Relaxed structures from a DFT study of Si on Ga's site at the Ga core of the 30° Shockley partial in GaAs (F-43m)

They can include metastable forms and reference structures, such as a clean host or a free molecule. Learned potentials proposed many of the starting structures, and made any amorphous part.

The defect in the dipole's cell (As288Ga287Si, charge +1), relaxed in r2SCAN:
576
Lattice="21.4436 -19.6645 0.9696 20.3312 19.6645 -0.8532 0 0 16.0337" pbc="T T T"
As 12.494 9.407 -0.361
Ga 28.725 10.213 -0.282
As 17.195 6.134 -0.184
As 24.148 6.124 -0.153
Ga 19.514 6.944 -0.152
Ga 26.447 6.945 -0.217
As 19.487 9.396 -0.164
As 26.424 9.392 -0.21
Ga 14.828 10.216 -0.234
Ga 21.802 10.21 -0.159
As 14.854 12.678 -0.206
Ga 24.113 13.479 -0.15
As 21.923 2.852 -0.069
Ga 17.263 3.683 -0.118
Ga 24.227 3.673 -0.097
As 21.804 12.664 -0.123
Ga 17.186 13.489 -0.133
As 24.137 15.932 -0.075
Ga 22.029 0.4 0.045
As 17.25 15.945 -0.047
Ga 19.582 16.778 -0.02
As 12.971 -0.458 0.142
Ga 15.217 0.414 0.053
Ga 26.861 -2.864 0.235
Ga 12.989 -2.919 0.288
As 29.294 -6.939 0.401
As 31.64 -3.589 0.393
Ga 10.731 -6.307 0.47
Ga 31.623 -6.074 0.494
As 10.759 -3.899 0.477
As 8.396 -7.017 0.6
Ga 6.101 -2.903 0.721
Ga 33.99 -2.806 0.862
As 6.14 -0.429 0.86
Ga 3.902 0.442 0.967
As 41.223 -0.422 1.1
Ga 38.934 0.413 1.16
As 4.219 2.884 1.204
As 34.158 -0.352 1.282
Ga 6.582 3.685 1.267
As 6.637 6.143 1.369
Ga 34.5 3.767 1.525
As 34.533 6.199 1.528
Ga 8.982 6.928 1.557
Ga 11.328 10.252 1.617
As 11.428 2.808 1.683
As 32.159 3.011 1.724
As 13.689 6.13 1.721
Ga 29.897 6.979 1.655
As 29.899 9.418 1.705
As 9.584 -0.624 1.765
Ga 13.744 3.674 1.797
Ga 27.687 3.701 1.823
As 27.61 6.146 1.785
Ga 16.017 6.947 1.805
Ga 22.987 6.941 1.85
As 16 9.403 1.784
As 22.958 9.392 1.841
Ga 18.324 10.215 1.837
Ga 25.265 10.206 1.802
As 25.262 12.655 1.835
As 30.041 -0.419 1.941
As 18.436 2.857 1.91
As 25.4 2.857 1.917
Ga 20.747 3.673 1.919
As 20.678 6.124 1.861
As 18.338 12.671 1.874
Ga 20.658 13.489 1.893
As 23.226 -0.418 2.048
Ga 25.526 0.403 2.006
As 20.709 15.944 1.977
Ga 23.025 16.775 1.958
As 16.28 -0.416 2.114
Ga 11.767 0.395 2.075
Ga 18.578 0.409 2.069
As 18.731 -16.787 2.207
Ga 21.045 -15.955 2.175
As 21.047 -3.683 2.19
Ga 16.411 -2.868 2.217
Ga 23.36 -2.869 2.192
As 21.109 -13.5 2.25
Ga 16.513 -12.662 2.31
Ga 23.43 -12.683 2.261
As 16.505 -10.216 2.334
As 23.452 -10.227 2.289
Ga 18.816 -9.401 2.291
Ga 25.777 -9.415 2.333
As 18.792 -6.95 2.274
As 25.769 -6.957 2.306
Ga 21.105 -6.136 2.257
As 14.118 -3.706 2.307
As 28.052 -3.681 2.284
Ga 30.373 -2.837 2.322
Ga 14.158 -6.159 2.352
Ga 28.094 -6.139 2.378
Ga 9.557 -3.012 2.408
Ga 32.16 0.634 2.383
As 30.45 -10.259 2.484
Ga 11.879 -9.442 2.464
As 11.863 -7.002 2.496
As 32.793 -6.935 2.535
Ga 7.234 -6.204 2.615
As 7.252 -3.76 2.67
Ga 7.494 0.413 2.747
Ga 35.133 -6.147 2.756
As 35.188 -3.685 2.843
Ga 37.547 -2.89 2.937
As 2.831 -0.425 2.976
Ga 0.548 0.421 3.037
As 37.79 -0.435 3.148
Ga 35.51 0.364 3.245
As 7.796 2.826 3.26
As 35.628 2.855 3.459
Ga 10.17 3.585 3.608
As 10.164 6.071 3.594
Ga 33.403 6.974 3.56
As 12.494 9.406 3.649
Si 31.079 3.836 3.691
As 31.05 6.199 3.681
Ga 12.493 6.93 3.699
Ga 28.733 10.221 3.718
As 14.929 2.854 3.845
As 28.89 2.886 3.83
As 17.189 6.126 3.825
Ga 26.451 6.958 3.798
As 19.488 9.395 3.843
As 26.428 9.404 3.797
Ga 14.825 10.222 3.775
Ga 21.803 10.213 3.85
As 14.845 12.686 3.804
As 21.922 2.854 3.932
Ga 17.255 3.672 3.894
Ga 24.221 3.676 3.906
As 24.154 6.127 3.852
Ga 19.509 6.941 3.857
As 21.815 12.669 3.884
Ga 17.178 13.49 3.881
Ga 24.128 13.488 3.857
As 24.181 15.946 3.93
Ga 22.064 0.403 4.041
Ga 28.945 0.357 3.981
As 17.233 15.946 3.974
Ga 19.561 16.776 3.995
As 19.77 -0.418 4.063
As 26.643 -0.404 4.056
Ga 15.058 0.41 4.087
As 22.183 -16.782 4.174
Ga 17.593 -15.956 4.229
Ga 24.513 -15.952 4.185
As 17.579 -3.692 4.217
As 24.54 -3.683 4.22
Ga 19.881 -2.87 4.185
As 12.734 -0.437 4.198
As 17.646 -13.5 4.298
As 24.585 -13.498 4.269
Ga 19.958 -12.678 4.263
Ga 26.918 -12.686 4.332
As 19.97 -10.222 4.292
Ga 22.288 -9.406 4.29
As 15.326 -6.971 4.34
As 22.272 -6.951 4.271
Ga 17.631 -6.145 4.279
Ga 24.593 -6.14 4.295
Ga 12.942 -2.886 4.3
Ga 26.86 -2.859 4.254
As 13.039 -10.256 4.438
As 26.952 -10.224 4.351
Ga 15.348 -9.421 4.351
As 29.299 -6.935 4.409
As 31.659 -3.586 4.401
Ga 29.286 -9.41 4.46
Ga 10.672 -6.144 4.487
Ga 31.63 -6.072 4.501
As 10.639 -3.665 4.5
As 8.386 -6.997 4.604
Ga 6.17 -2.904 4.722
As 6.415 -0.44 4.818
Ga 34.036 -2.843 4.854
Ga 4.089 0.416 4.939
Ga 32.247 0.635 4.854
As 41.151 -0.423 5.129
Ga 38.864 0.416 5.204
As 4.248 2.872 5.203
As 34.375 -0.419 5.279
Ga 6.597 3.675 5.261
As 6.647 6.137 5.366
Ga 34.526 3.772 5.463
As 32.204 3.003 5.591
As 34.543 6.203 5.552
Ga 8.987 6.928 5.558
Ga 11.328 10.254 5.625
As 11.386 2.785 5.714
As 13.677 6.113 5.734
Ga 29.888 6.989 5.73
As 29.896 9.425 5.703
Ga 13.724 3.65 5.815
Ga 27.68 3.704 5.845
As 27.604 6.148 5.799
Ga 16.008 6.937 5.813
As 15.996 9.397 5.789
As 22.957 9.39 5.85
Ga 18.322 10.21 5.844
Ga 25.263 10.201 5.814
As 25.256 12.648 5.849
As 18.441 2.858 5.915
As 25.391 2.856 5.907
Ga 20.751 3.673 5.925
As 20.68 6.124 5.867
Ga 22.988 6.939 5.857
As 18.341 12.666 5.878
Ga 20.66 13.488 5.896
As 30.252 -0.353 5.962
Ga 18.596 0.408 6.04
Ga 25.487 0.402 6.049
As 20.716 15.944 5.975
Ga 23.032 16.781 5.952
As 16.305 -0.421 6.06
As 23.198 -0.421 6.073
As 18.714 -16.785 6.223
Ga 21.033 -15.953 6.189
As 21.044 -3.685 6.204
Ga 16.413 -2.873 6.209
Ga 23.355 -2.872 6.204
As 21.103 -13.498 6.261
Ga 16.519 -12.658 6.318
Ga 23.425 -12.675 6.271
As 16.507 -10.212 6.348
As 23.453 -10.219 6.297
Ga 18.818 -9.4 6.302
Ga 25.78 -9.406 6.343
As 18.791 -6.949 6.288
As 25.779 -6.947 6.315
Ga 14.163 -6.163 6.345
Ga 21.104 -6.137 6.269
As 14.121 -3.711 6.284
As 28.079 -3.658 6.291
Ga 30.407 -2.796 6.326
Ga 11.627 0.384 6.272
Ga 11.879 -9.446 6.443
As 11.866 -7.007 6.436
Ga 28.107 -6.123 6.385
As 30.451 -10.26 6.49
As 32.79 -6.934 6.547
Ga 7.227 -6.216 6.633
Ga 9.524 -3.01 6.625
As 7.226 -3.777 6.715
Ga 35.129 -6.146 6.775
As 35.173 -3.685 6.878
As 2.869 -0.417 6.915
Ga 7.35 0.433 6.948
Ga 37.525 -2.877 6.958
Ga 0.579 0.422 6.993
As 37.702 -0.416 7.203
As 9.517 -0.617 7.255
Ga 35.409 0.444 7.342
As 7.758 2.852 7.289
As 35.576 2.904 7.474
Ga 10.149 3.602 7.631
As 10.155 6.081 7.606
Ga 33.379 7.006 7.576
Ga 31.06 3.755 7.684
As 31.074 6.194 7.689
Ga 12.488 6.933 7.708
As 12.494 9.407 7.656
Ga 28.724 10.213 7.726
As 28.808 2.881 7.845
As 17.195 6.134 7.832
Ga 26.446 6.943 7.82
As 26.424 9.39 7.806
Ga 14.828 10.216 7.783
As 14.854 12.678 7.81
Ga 28.996 0.434 7.923
As 14.95 2.852 7.851
As 21.921 2.852 7.94
Ga 17.263 3.683 7.897
Ga 24.226 3.673 7.914
As 24.147 6.123 7.863
Ga 19.514 6.944 7.865
As 19.487 9.396 7.853
Ga 21.801 10.21 7.859
As 21.803 12.664 7.895
Ga 17.186 13.489 7.884
Ga 24.113 13.479 7.867
As 24.136 15.932 7.942
As 26.699 -0.413 8.035
As 17.25 15.945 7.971
Ga 19.581 16.779 7.998
As 19.727 -0.414 8.08
Ga 15.216 0.414 8.069
Ga 22.028 0.4 8.061
As 22.19 -16.783 8.173
Ga 17.567 -15.955 8.241
Ga 24.52 -15.955 8.183
As 17.564 -3.683 8.228
As 24.543 -3.685 8.226
Ga 19.869 -2.865 8.194
As 12.971 -0.458 8.158
As 17.639 -13.499 8.312
As 24.588 -13.5 8.268
Ga 19.953 -12.679 8.275
Ga 26.923 -12.697 8.334
As 19.971 -10.224 8.301
Ga 22.288 -9.408 8.299
As 22.274 -6.953 8.279
Ga 17.623 -6.136 8.29
Ga 24.594 -6.141 8.302
Ga 12.989 -2.919 8.304
Ga 26.862 -2.863 8.256
As 13.032 -10.214 8.449
As 26.952 -10.232 8.357
Ga 15.343 -9.405 8.362
As 15.316 -6.956 8.352
As 29.295 -6.939 8.419
As 31.645 -3.59 8.416
Ga 29.284 -9.414 8.467
Ga 10.731 -6.307 8.486
Ga 31.623 -6.073 8.513
As 10.759 -3.899 8.492
As 8.396 -7.017 8.608
Ga 6.1 -2.903 8.737
Ga 34 -2.811 8.88
As 6.139 -0.429 8.877
Ga 3.901 0.442 8.984
As 41.22 -0.422 9.116
Ga 38.93 0.413 9.178
As 4.217 2.884 9.222
As 34.161 -0.367 9.3
Ga 6.58 3.685 9.285
As 6.636 6.142 9.386
Ga 34.486 3.754 9.525
As 34.53 6.194 9.556
Ga 8.982 6.928 9.574
Ga 11.328 10.251 9.634
As 11.429 2.808 9.7
As 32.189 2.994 9.68
As 13.689 6.13 9.738
Ga 29.901 7.003 9.701
As 29.893 9.438 9.712
As 9.584 -0.624 9.78
Ga 13.745 3.674 9.814
As 27.618 6.137 9.808
Ga 16.017 6.947 9.822
As 15.999 9.404 9.801
Ga 25.267 10.205 9.821
As 18.437 2.858 9.925
As 25.38 2.854 9.926
Ga 20.749 3.672 9.933
Ga 27.67 3.683 9.873
As 20.678 6.124 9.877
Ga 22.987 6.939 9.87
As 22.96 9.39 9.858
Ga 18.324 10.215 9.855
As 18.338 12.671 9.891
As 25.263 12.654 9.851
Ga 20.658 13.489 9.91
As 30.044 -0.413 9.975
Ga 25.517 0.401 10.027
As 20.708 15.945 9.994
Ga 23.024 16.775 9.975
As 16.28 -0.414 10.13
As 23.219 -0.421 10.063
Ga 11.767 0.395 10.092
Ga 18.578 0.41 10.085
As 18.717 -16.787 10.222
Ga 21.034 -15.956 10.19
As 21.045 -3.685 10.207
Ga 16.412 -2.866 10.233
Ga 23.356 -2.872 10.209
As 21.105 -13.502 10.268
Ga 16.503 -12.663 10.33
Ga 23.427 -12.685 10.278
As 23.45 -10.229 10.306
Ga 18.816 -9.402 10.307
Ga 25.775 -9.417 10.349
As 18.792 -6.951 10.29
As 25.768 -6.959 10.323
Ga 21.104 -6.137 10.274
As 14.119 -3.703 10.323
As 28.052 -3.683 10.303
Ga 30.372 -2.829 10.34
As 16.506 -10.215 10.352
Ga 14.159 -6.155 10.369
Ga 28.093 -6.14 10.395
Ga 9.558 -3.012 10.424
Ga 32.169 0.654 10.392
As 30.449 -10.26 10.501
Ga 11.878 -9.436 10.486
As 11.864 -6.996 10.512
As 32.793 -6.936 10.553
Ga 7.235 -6.206 10.629
As 7.253 -3.761 10.685
Ga 35.134 -6.151 10.774
Ga 7.494 0.411 10.764
As 35.19 -3.693 10.861
Ga 37.545 -2.89 10.955
As 2.829 -0.424 10.993
Ga 0.545 0.421 11.053
As 37.787 -0.435 11.165
Ga 35.506 0.365 11.264
As 7.796 2.825 11.276
As 35.61 2.857 11.479
Ga 10.17 3.585 11.625
As 10.164 6.07 11.611
Ga 33.38 6.997 11.578
Ga 31.076 3.844 11.709
As 31.053 6.259 11.697
Ga 12.492 6.93 11.716
As 12.494 9.405 11.666
Ga 28.733 10.228 11.736
As 17.19 6.127 11.842
Ga 26.457 6.953 11.816
As 26.431 9.402 11.814
Ga 14.825 10.221 11.793
As 14.845 12.685 11.824
As 14.931 2.855 11.862
As 21.917 2.853 11.949
As 28.839 2.857 11.855
Ga 17.258 3.673 11.911
Ga 24.216 3.673 11.924
As 24.156 6.126 11.87
Ga 19.51 6.94 11.874
As 19.489 9.395 11.86
Ga 21.805 10.212 11.867
As 21.816 12.668 11.901
Ga 17.177 13.489 11.899
Ga 24.129 13.488 11.873
As 24.181 15.946 11.947
Ga 28.907 0.375 11.995
As 17.232 15.946 11.992
Ga 19.56 16.776 12.012
As 19.768 -0.417 12.08
As 26.624 -0.427 12.072
Ga 15.06 0.411 12.104
Ga 22.061 0.402 12.058
As 22.175 -16.782 12.19
Ga 17.573 -15.961 12.249
Ga 24.508 -15.954 12.201
As 17.58 -3.688 12.234
As 24.53 -3.695 12.236
Ga 19.881 -2.868 12.201
As 12.735 -0.435 12.215
As 17.64 -13.503 12.315
As 24.583 -13.499 12.285
Ga 19.952 -12.681 12.281
Ga 26.916 -12.688 12.349
As 19.967 -10.225 12.309
Ga 22.284 -9.411 12.306
As 22.267 -6.957 12.288
Ga 17.635 -6.139 12.296
Ga 24.587 -6.148 12.312
Ga 12.943 -2.883 12.316
Ga 26.846 -2.872 12.27
As 26.95 -10.226 12.368
Ga 15.353 -9.406 12.368
As 15.331 -6.96 12.357
As 29.298 -6.937 12.426
As 31.659 -3.587 12.417
As 13.053 -10.236 12.455
Ga 29.285 -9.411 12.477
Ga 10.672 -6.14 12.504
Ga 31.628 -6.072 12.517
As 10.639 -3.662 12.517
As 8.385 -6.992 12.621
Ga 6.171 -2.907 12.739
As 6.415 -0.442 12.834
Ga 34.038 -2.848 12.871
Ga 32.252 0.651 12.879
Ga 4.089 0.415 12.955
As 41.149 -0.423 13.147
Ga 38.862 0.416 13.221
As 4.246 2.872 13.218
As 34.373 -0.432 13.292
Ga 6.596 3.675 13.277
As 6.647 6.136 13.382
Ga 34.507 3.76 13.502
As 34.538 6.198 13.558
Ga 8.987 6.928 13.575
Ga 11.328 10.254 13.642
As 11.387 2.784 13.731
As 32.226 2.975 13.67
Ga 29.896 7.011 13.717
As 29.891 9.444 13.73
Ga 13.725 3.65 13.832
Ga 27.662 3.688 13.833
As 13.677 6.113 13.751
As 27.614 6.141 13.812
Ga 16.008 6.937 13.83
As 15.996 9.396 13.807
Ga 25.266 10.201 13.829
As 18.443 2.858 13.934
As 25.374 2.854 13.933
Ga 20.754 3.672 13.945
As 20.681 6.124 13.885
Ga 22.989 6.937 13.873
As 22.959 9.388 13.867
Ga 18.323 10.209 13.861
As 25.257 12.649 13.866
As 18.342 12.666 13.895
Ga 20.661 13.488 13.913
As 30.241 -0.356 13.96
As 20.716 15.944 13.991
Ga 23.033 16.781 13.968
As 16.306 -0.42 14.077
As 23.192 -0.424 14.091
Ga 18.597 0.409 14.058
Ga 25.48 0.4 14.06
As 18.705 -16.785 14.242
Ga 21.026 -15.954 14.207
As 21.041 -3.687 14.222
Ga 16.414 -2.871 14.227
Ga 23.352 -2.875 14.22
As 21.101 -13.499 14.278
Ga 16.509 -12.66 14.333
Ga 23.422 -12.677 14.288
As 23.451 -10.222 14.314
Ga 18.817 -9.401 14.319
As 18.79 -6.95 14.304
As 25.776 -6.95 14.331
Ga 21.102 -6.139 14.286
As 14.122 -3.708 14.302
As 28.074 -3.664 14.304
Ga 30.398 -2.791 14.334
Ga 11.627 0.383 14.289
As 16.507 -10.213 14.363
Ga 25.778 -9.409 14.36
Ga 14.164 -6.159 14.362
Ga 28.104 -6.127 14.401
As 30.451 -10.261 14.507
Ga 11.878 -9.439 14.455
As 11.867 -7.001 14.453
As 32.789 -6.934 14.563
Ga 9.525 -3.01 14.643
Ga 7.229 -6.218 14.654
As 7.227 -3.778 14.734
Ga 35.128 -6.146 14.795
As 35.171 -3.684 14.898
As 2.87 -0.417 14.931
Ga 37.523 -2.877 14.976
Ga 0.58 0.421 15.009
Ga 7.351 0.432 14.964
As 37.701 -0.416 15.222
As 9.517 -0.617 15.273
Ga 35.408 0.446 15.346
As 7.758 2.851 15.304
As 35.581 2.905 15.506
Ga 10.148 3.603 15.647
As 10.155 6.082 15.622
Ga 33.378 7.006 15.575
Ga 31.061 3.753 15.691
As 31.074 6.193 15.686
Ga 12.489 6.933 15.725
As 28.808 2.881 15.844
Ga 28.993 0.433 15.918
As 14.95 2.852 15.869
As 26.698 -0.414 16.046
As 19.728 -0.415 16.099
As 22.191 -16.783 16.188
Ga 24.521 -15.956 16.199
As 17.564 -3.684 16.245
As 24.542 -3.686 16.242
Ga 19.869 -2.866 16.212
Ga 17.571 -15.954 16.271
As 17.64 -13.498 16.325
As 24.588 -13.501 16.285
Ga 19.954 -12.679 16.291
As 19.971 -10.224 16.318
Ga 22.288 -9.408 16.316
As 22.273 -6.953 16.296
Ga 17.623 -6.136 16.306
Ga 24.594 -6.141 16.319
Ga 26.923 -12.697 16.35
As 26.952 -10.232 16.374
Ga 15.343 -9.406 16.375
As 15.316 -6.956 16.368
As 13.032 -10.215 16.461
Ga 29.285 -9.414 16.484
